Relaxed structures: I41/amd Sn(100) on F-43m ZnSe(110)

5 cells of Sn(100) on 4 of ZnSe(110), with [010] along [001]; the film is strained by +0.2% and −3.3% in the plane and +1.5% along its normal. The learned potential PET-MAD placed the film on the substrate, for up to three pairs of terminations. DFT then relaxed up to 6 Å on each side of the interface, with the rest of the substrate held and the rest of the film rigid, and the same atoms of each slab alone.

The strained slab of I41/amd Sn(100) alone (Sn40), relaxed in r2SCAN+rVV10:
40
Lattice="0 5.6447 0 -15.9657 0 0 0 0 22.4" pbc="T T F"
Sn -14.916 1.878 6.784
Sn -11.723 1.878 6.783
Sn -8.53 1.878 6.784
Sn -5.337 1.878 6.785
Sn -2.144 1.878 6.782
Sn -13.297 4.701 6.787
Sn -10.104 4.701 6.786
Sn -6.911 4.701 6.784
Sn -3.718 4.701 6.787
Sn -0.525 4.701 6.785
Sn -14.857 1.878 9.707
Sn -11.664 1.878 9.706
Sn -8.471 1.878 9.707
Sn -5.277 1.878 9.708
Sn -2.084 1.878 9.706
Sn -13.358 4.7 9.709
Sn -10.165 4.7 9.708
Sn -6.971 4.7 9.707
Sn -3.779 4.7 9.709
Sn -0.585 4.7 9.708
Sn -15.083 1.876 12.687
Sn -11.889 1.876 12.687
Sn -8.696 1.876 12.687
Sn -5.503 1.876 12.687
Sn -2.31 1.876 12.687
Sn -13.132 4.698 12.688
Sn -9.939 4.698 12.688
Sn -6.746 4.698 12.688
Sn -3.552 4.698 12.688
Sn -0.359 4.698 12.688
Sn -14.757 1.881 15.653
Sn -11.564 1.881 15.653
Sn -8.37 1.881 15.653
Sn -5.177 1.881 15.653
Sn -1.984 1.881 15.653
Sn -13.453 4.703 15.656
Sn -10.259 4.703 15.656
Sn -7.066 4.703 15.656
Sn -3.873 4.703 15.656
Sn -0.68 4.703 15.656
